Relaxed structures from a DFT study of the aqueous equilibrium [VO2(OH)2]⁻ + C2H2O4 ⇌ [VO2(C2O4)(H2O)]⁻ + H2O; ligand, in any protonation state: oxalate

They can include metastable forms and fragments. Learned potentials proposed many of the starting structures.

A dissolved species (2 C, 2 H, 7 O and 1 V atoms, charge -1, singlet), relaxed in B3LYP-D4 in a continuum of water:
12
pbc="F F F"
V 0.707 -0.686 -0.271
O -2.197 2.026 0.495
C -1.418 1.198 0.049
O -0.404 0.688 0.672
C -1.554 0.626 -1.391
O -0.63 -0.243 -1.65
O -2.44 0.98 -2.154
O 1.741 -0.4 1.524
O 0.418 -2.261 -0.097
O 2.044 -0.454 -1.145
H 2.522 -0.968 1.633
H 1.211 -0.507 2.333

A dissolved species (2 C, 4 H, 8 O and 1 V atoms, charge -1, singlet), relaxed in B3LYP-D4 in a continuum of water:
15
pbc="F F F"
V 1.096 0.416 -0.156
O 0.504 -1.036 1.118
C -0.236 -2 0.692
O -0.646 -2.945 1.355
C -0.578 -1.84 -0.814
O -0.055 -0.771 -1.31
O -1.267 -2.653 -1.417
O -1.184 1.17 0.486
O 0.889 1.685 -1.434
O 2.529 -0.124 -0.528
O 1.48 1.411 1.308
H -1.356 2.124 0.43
H -0.002 2.072 -1.484
H 0.707 1.727 1.805
H -1.881 0.762 -0.052

A dissolved species (2 C, 2 H, 7 O and 1 V atoms, charge -1, singlet), relaxed in B3LYP-D4 in a continuum of water:
12
pbc="F F F"
V -0.351 0.953 -0.179
O 3.316 -0.714 -0.141
C 2.127 -0.439 -0.08
O 1.603 0.723 -0.305
C 1.047 -1.495 0.293
O -0.141 -0.981 0.299
O 1.334 -2.656 0.542
O -0.389 2.216 0.825
O -0.673 1.426 -1.685
O -2.293 0.376 0.34
H -2.979 1.042 0.163
H -2.601 -0.45 -0.072

A dissolved species (2 C, 4 H, 8 O and 1 V atoms, charge -1, singlet), relaxed in B3LYP-D4 in a continuum of water:
15
pbc="F F F"
V -0.596 -0.851 -0.553
O -0.358 3.03 0.843
C -0.541 1.842 0.578
O -0.034 1.184 -0.394
C -1.479 0.969 1.466
O -1.56 -0.259 1.061
O -2.062 1.428 2.44
O 0.944 -0.873 -1.962
O -0.524 -2.428 -0.179
O -1.736 -0.691 -1.678
O 1.341 -0.758 0.884
H 1.838 -0.872 -1.579
H 0.92 -0.131 -2.591
H 1.966 -0.027 0.76
H 1.882 -1.563 0.906

A dissolved species (2 C, 2 H, 7 O and 1 V atoms, charge -1, singlet), relaxed in B3LYP-D4 in a continuum of water:
12
pbc="F F F"
V 0.317 -0.897 -0.383
O -1.471 -0.905 0.447
C -1.952 0.19 0.941
O -3.037 0.315 1.489
C -0.97 1.383 0.759
O 0.112 1.022 0.148
O -1.232 2.507 1.161
O 2.029 -0.002 -1.184
O 1.065 -1.964 0.565
O -0.063 -1.576 -1.797
H 2.538 0.549 -0.563
H 2.664 -0.621 -1.583

A dissolved species with 12 outer waters (2 C, 26 H, 19 O and 1 V atoms, charge -1, singlet), relaxed in B3LYP-D4 in a continuum of water:
48
pbc="F F F"
V -0.106 1.152 -0.618
O 3.243 -0.751 -1.868
C 2.209 -0.375 -1.329
O 1.58 0.721 -1.582
C 1.486 -1.191 -0.225
O 0.513 -0.539 0.29
O 1.817 -2.335 0.094
O 0.208 2.729 -0.387
O -1.151 0.974 -1.837
O -1.325 1.022 0.948
H -2.064 1.718 0.999
H -1.748 0.109 1.086
O -3.062 2.907 -2.602
H -2.736 3.632 -2.026
H -2.377 2.215 -2.487
O 5.537 -1.817 1.769
H 6.296 -2.313 2.109
H 5.49 -2.05 0.805
O -4.804 1.642 -0.938
H -4.296 2.15 -1.625
H -5.741 1.825 -1.105
O -0.637 -3.41 1.21
H -0.494 -3.722 2.117
H 0.243 -3.102 0.911
O -3.431 -0.763 -1.375
H -4.039 -0.007 -1.209
H -2.605 -0.321 -1.651
O -1.886 4.544 -0.648
H -1.659 5.482 -0.558
H -1.037 4.05 -0.597
O -2.491 -1.304 1.168
H -1.837 -2.041 1.16
H -2.88 -1.272 0.261
O 3.066 -2.741 2.697
H 2.523 -2.637 1.896
H 3.956 -2.427 2.415
O -3.23 2.793 1.044
H -2.84 3.537 0.532
H -3.905 2.408 0.439
O 3.398 -4.515 -0.691
H 2.774 -3.781 -0.51
H 3.128 -4.865 -1.554
O 5.271 -2.456 -0.88
H 4.606 -1.82 -1.219
H 4.763 -3.298 -0.847
O 0.299 3.719 2.292
H 0.314 3.367 1.379
H -0.34 3.153 2.749

A dissolved species with 12 outer waters (2 C, 26 H, 19 O and 1 V atoms, charge -1, singlet), relaxed in B3LYP-D4 in a continuum of water:
48
pbc="F F F"
V -0.036 0.466 0.026
O 2.676 -1.041 2.606
C 1.729 -0.805 1.858
O 1.548 0.286 1.206
C 0.596 -1.833 1.602
O -0.282 -1.361 0.777
O 0.577 -2.932 2.131
O -0.533 1.879 0.633
O 0.748 0.706 -1.381
O -1.835 -0.032 -0.721
H -2.262 0.713 -1.248
H -1.845 -0.86 -1.305
O -0.309 1.951 3.478
H -0.384 2.031 2.505
H -0.731 2.752 3.825
O -3.691 0.19 1.451
H -3.672 1.161 1.3
H -3.103 -0.135 0.741
O 4.609 0.99 2.866
H 3.945 0.272 2.784
H 5.289 0.629 3.453
O 0.314 -0.888 -3.642
H 0.071 -0.324 -4.393
H 0.507 -0.272 -2.901
O -3.207 2.88 0.67
H -3.264 2.703 -0.292
H -2.263 2.713 0.852
O -1.74 -2.104 -2.299
H -2.538 -2.212 -2.84
H -1.049 -1.756 -2.914
O -0.377 2.854 -2.825
H 0.129 2.142 -2.376
H -0.164 2.758 -3.766
O -2.056 -0.269 3.7
H -2.643 -0.117 2.925
H -1.436 0.491 3.679
O 3.139 -1.206 -1.285
H 3.018 -1.681 -2.137
H 2.407 -0.565 -1.271
O 3.292 -3.318 4.13
H 2.609 -3.994 4.013
H 2.994 -2.573 3.566
O 2.57 -2.476 -3.734
H 1.764 -1.916 -3.833
H 3.161 -2.194 -4.448
O -2.829 2.031 -2.01
H -3.444 1.868 -2.742
H -2 2.398 -2.415

A dissolved species with 12 outer waters (2 C, 28 H, 20 O and 1 V atoms, charge -1, singlet), relaxed in B3LYP-D4 in a continuum of water:
51
pbc="F F F"
V -0.085 -0.594 -1.249
O -1.293 -1.322 0.252
C -2.49 -1.683 -0.041
O -3.267 -2.275 0.706
C -2.888 -1.297 -1.488
O -1.905 -0.757 -2.128
O -4.012 -1.495 -1.93
O -1.173 1.427 -0.443
O 0.457 0.491 -2.582
O 0.473 -1.979 -1.762
O 1.096 -0.203 0.045
H -0.706 2.177 -0.875
H 0.51 1.462 -2.392
H 0.878 0.513 0.691
H -2.127 1.55 -0.678
O 3.979 -0.336 2.511
H 3.34 -1.048 2.242
H 3.52 0.164 3.202
O -1.993 -4.064 2.464
H -2.623 -4.278 3.169
H -2.451 -3.39 1.912
O 0.347 -3.033 3.42
H 0.605 -3.486 4.237
H -0.483 -3.476 3.108
O 1.726 -0.535 -4.789
H 1.272 -0.136 -4.009
H 1.79 0.19 -5.428
O 2.229 3.094 0.483
H 1.615 2.649 1.103
H 2.98 2.458 0.388
O -2.76 1.293 -3.79
H -2.008 1.866 -4.003
H -2.36 0.515 -3.342
O 4.254 1.239 0.279
H 5.142 1.626 0.317
H 4.184 0.678 1.094
O -3.743 1.895 -1.263
H -3.512 1.809 -2.218
H -3.969 2.829 -1.139
O 0.633 3.051 -1.686
H 0.6 3.908 -2.135
H 1.286 3.134 -0.936
O 0.216 1.692 1.905
H -0.491 1.758 1.226
H -0.075 0.937 2.473
O 2.246 -2.201 1.555
H 1.579 -2.521 2.202
H 1.77 -1.552 0.988
O -0.876 -0.57 2.968
H -0.362 -1.329 3.317
H -1.075 -0.846 2.048

A dissolved species with 12 outer waters (2 C, 28 H, 20 O and 1 V atoms, charge -1, singlet), relaxed in B3LYP-D4 in a continuum of water:
51
pbc="F F F"
V 0.198 -0.493 0.025
O -0.272 -1.702 1.6
C -0.905 -2.793 1.373
O -1.296 -3.594 2.221
C -1.146 -3.029 -0.14
O -0.682 -2.058 -0.849
O -1.711 -4.028 -0.567
O -2.128 0.035 0.335
O -0.078 0.482 -1.499
O 1.705 -0.956 -0.232
O 0.398 0.791 1.227
H -2.203 0.99 0.152
H -0.732 1.22 -1.395
H -0.341 1.09 1.848
H -2.67 -0.388 -0.377
O -1.516 -0.733 -3.55
H -1.657 -0.03 -4.203
H -0.921 -0.333 -2.874
O 3.781 0.941 0.473
H 3.105 0.265 0.268
H 3.59 1.201 1.388
O -0.703 4.394 2.374
H -0.141 4.203 1.588
H -1.427 4.944 2.04
O 1.864 1.378 -3.174
H 2.45 0.638 -3.392
H 1.173 0.992 -2.58
O -1.65 2.608 -0.864
H -2.034 3.169 -1.554
H -0.844 3.079 -0.538
O -3.563 -1.074 -1.723
H -2.912 -0.954 -2.457
H -4.328 -0.535 -1.973
O 3.001 3.028 -1.248
H 3.35 2.347 -0.629
H 2.645 2.492 -1.996
O 2.259 -3.436 -1.486
H 2.11 -2.533 -1.141
H 3.207 -3.47 -1.685
O -1.375 1.782 2.888
H -2.279 1.605 2.585
H -1.232 2.751 2.736
O 0.732 3.371 0.257
H 1.534 3.402 -0.323
H 0.741 2.454 0.612
O -0.599 -2.954 4.853
H -0.855 -3.723 5.383
H -0.854 -3.19 3.932
O 1.656 -4.939 0.787
H 1.882 -4.408 -0.011
H 1.673 -4.301 1.515
